Relaxed structures: Cmcm ScSi(111) on P-3m1 SnSe2(0001)

3 cells of ScSi(111) on 7 of SnSe2(0001), with [11-2] along [1-100]; the film is strained by +4.7% and +2.4% in the plane and −0.9% along its normal. The learned potential PET-MAD placed the film on the substrate, for up to three pairs of terminations. DFT then relaxed up to 6 Å on each side of the interface, with the rest of the substrate held and the rest of the film rigid, and the same atoms of each slab alone.

The interface (30 Sc, 56 Se, 30 Si and 28 Sn atoms), relaxed in r2SCAN+rVV10:
144
Lattice="0 6.6416 0 -13.4208 -3.3208 0 0 0 50.4" pbc="T T F"
Se -11.496 -2.209 7.307
Se -13.413 1.112 7.307
Se -9.579 1.112 7.307
Se -5.744 1.112 7.307
Se -1.91 1.112 7.307
Se -7.662 4.433 7.307
Se -3.827 4.433 7.307
Sn -13.413 -3.318 8.875
Sn -11.496 0.003 8.875
Sn -7.661 0.003 8.875
Sn -3.827 0.003 8.875
Sn -9.578 3.324 8.875
Sn -5.744 3.324 8.875
Sn -1.909 3.324 8.875
Se -13.416 -1.104 10.449
Se -9.581 -1.104 10.449
Se -5.747 -1.104 10.449
Se -11.499 2.217 10.449
Se -7.664 2.217 10.449
Se -3.83 2.217 10.449
Se -1.912 5.537 10.449
Se -11.504 -2.214 13.482
Se -9.586 1.107 13.482
Se -5.752 1.107 13.482
Se -1.917 1.107 13.482
Se -7.669 4.428 13.482
Se -3.835 4.428 13.482
Se 0 4.428 13.482
Sn -11.504 0 15.057
Sn -7.669 0 15.057
Sn -3.835 0 15.057
Sn 0 0 15.057
Sn -9.586 3.321 15.057
Sn -5.752 3.321 15.057
Sn -1.917 3.321 15.057
Se -9.586 -1.107 16.633
Se -5.752 -1.107 16.633
Se -11.504 2.214 16.633
Se -7.669 2.214 16.633
Se -3.835 2.214 16.633
Se 0 2.214 16.633
Se -1.917 5.535 16.633
Se -11.504 -2.214 19.702
Se -9.586 1.107 19.702
Se -5.752 1.107 19.702
Se -1.917 1.107 19.702
Se -7.669 4.428 19.702
Se -3.835 4.428 19.702
Se 0 4.428 19.702
Sn -11.504 0 21.278
Sn -7.669 0 21.278
Sn -3.835 0 21.278
Sn 0 0 21.278
Sn -9.586 3.321 21.278
Sn -5.752 3.321 21.278
Sn -1.917 3.321 21.278
Se -9.586 -1.107 22.853
Se -5.752 -1.107 22.853
Se -11.504 2.214 22.853
Se -7.669 2.214 22.853
Se -3.835 2.214 22.853
Se 0 2.214 22.853
Se -1.917 5.535 22.853
Se -5.794 1.14 25.754
Se -7.656 4.464 25.799
Se -3.795 4.458 25.826
Se -13.418 1.049 25.899
Se -9.634 1.153 25.904
Se -11.518 -2.208 25.961
Se -1.9 1.112 25.96
Sn -5.732 3.336 27.323
Sn -7.668 0.028 27.36
Sn -3.934 0.034 27.385
Sn -11.497 0.013 27.503
Sn -13.419 3.239 27.456
Sn -9.516 3.38 27.452
Sn -1.951 3.352 27.474
Se -13.407 -1.7 30.32
Se -5.979 -0.991 30.457
Se -7.31 2.494 30.495
Se -2.449 5.87 30.506
Se -10.891 2.199 30.555
Se -3.999 2.529 30.779
Se -9.516 -0.865 30.917
Si -4.272 -0.672 31.942
Si -9.038 2.609 31.96
Sc -11.529 -2.478 32.094
Si -13.281 -0.398 32.177
Sc -7.261 0.46 32.15
Sc -2.396 3.933 32.227
Sc -1.491 0.652 32.539
Sc -5.946 3.773 32.489
Sc -10.667 0.615 32.784
Si -8.728 -1.797 32.929
Si -4.151 1.6 32.92
Si -13.207 1.836 32.869
Si -6.027 1.491 34.461
Si -10.486 -1.835 34.574
Si -1.503 4.901 34.575
Sc -4.102 -0.654 34.67
Sc -8.601 2.628 34.679
Sc -13.042 -0.613 34.76
Sc -7.683 -0.743 35.227
Sc -12.144 2.626 35.258
Sc -3.226 2.65 35.274
Si -10.261 0.476 35.449
Si -1.326 0.533 35.4
Si -5.815 3.799 35.364
Si -12.03 0.324 37.106
Si -3.083 0.324 37.106
Si -7.557 3.645 37.106
Sc -10.143 -1.822 37.271
Sc -5.669 1.499 37.271
Sc -1.195 4.82 37.271
Sc -9.272 1.443 37.82
Sc -0.325 1.443 37.82
Sc -4.799 4.763 37.82
Si -7.386 -0.702 37.985
Si -11.86 2.618 37.985
Si -2.912 2.618 37.985
Si -9.12 -0.899 39.671
Si -4.646 2.421 39.671
Si -0.172 5.742 39.671
Sc -11.72 0.286 39.851
Sc -2.773 0.286 39.851
Sc -7.247 3.607 39.851
Sc -6.331 0.232 40.379
Sc -10.805 3.553 40.379
Sc -1.858 3.553 40.379
Si -8.973 1.387 40.521
Si -0.026 1.387 40.521
Si -4.5 4.708 40.521
Sc -8.806 -0.961 42.377
Si -10.638 1.267 42.368
Si -1.69 1.267 42.368
Sc -13.28 2.36 42.377
Sc -4.333 2.36 42.377
Si -6.164 4.588 42.368
Sc -12.459 -0.99 42.832
Sc -7.985 2.331 42.832
Sc -3.511 5.652 42.832
Si -6.143 0.26 43.14
Si -10.617 3.581 43.14
Si -1.67 3.581 43.14

The strained slab of Cmcm ScSi(111) alone (30 Sc and 30 Si atoms), relaxed in r2SCAN+rVV10:
60
Lattice="0 6.6416 0 -13.4208 -3.3208 0 0 0 25.6" pbc="T T F"
Si -13.25 -0.679 7.204
Si -4.304 -0.679 7.204
Si -8.777 2.641 7.204
Sc -11.402 -2.763 7.499
Sc -6.928 0.557 7.499
Sc -2.455 3.878 7.499
Si -8.759 -1.687 7.95
Si -13.232 1.635 7.949
Si -4.285 1.634 7.95
Sc -10.583 0.53 7.961
Sc -1.635 0.531 7.961
Sc -6.109 3.851 7.961
Si -10.435 -1.823 9.822
Si -5.962 1.498 9.822
Si -1.488 4.819 9.822
Sc -13.059 -0.65 9.952
Sc -4.112 -0.65 9.952
Sc -8.585 2.671 9.952
Sc -7.694 -0.728 10.486
Sc -12.168 2.593 10.487
Sc -3.221 2.593 10.486
Si -10.276 0.484 10.661
Si -1.329 0.484 10.661
Si -5.802 3.804 10.661
Si -12.014 0.291 12.362
Si -3.066 0.291 12.362
Si -7.54 3.611 12.362
Sc -10.126 -1.855 12.527
Sc -5.652 1.465 12.527
Sc -1.179 4.786 12.527
Sc -9.255 1.409 13.077
Sc -0.308 1.409 13.077
Sc -4.782 4.73 13.077
Si -7.369 -0.736 13.242
Si -11.843 2.585 13.242
Si -2.896 2.585 13.242
Si -9.103 -0.933 14.927
Si -4.629 2.388 14.927
Si -0.156 5.709 14.927
Sc -11.704 0.253 15.107
Sc -2.757 0.253 15.107
Sc -7.23 3.573 15.107
Sc -6.314 0.199 15.635
Sc -10.788 3.519 15.635
Sc -1.841 3.519 15.635
Si -8.957 1.354 15.778
Si -0.009 1.354 15.778
Si -4.483 4.675 15.778
Sc -8.79 -0.995 17.634
Si -10.621 1.234 17.625
Si -1.674 1.234 17.625
Sc -13.263 2.326 17.634
Sc -4.316 2.326 17.634
Si -6.147 4.554 17.625
Sc -12.442 -1.023 18.088
Sc -7.968 2.298 18.088
Sc -3.495 5.619 18.088
Si -6.127 0.226 18.396
Si -10.6 3.547 18.396
Si -1.653 3.547 18.396
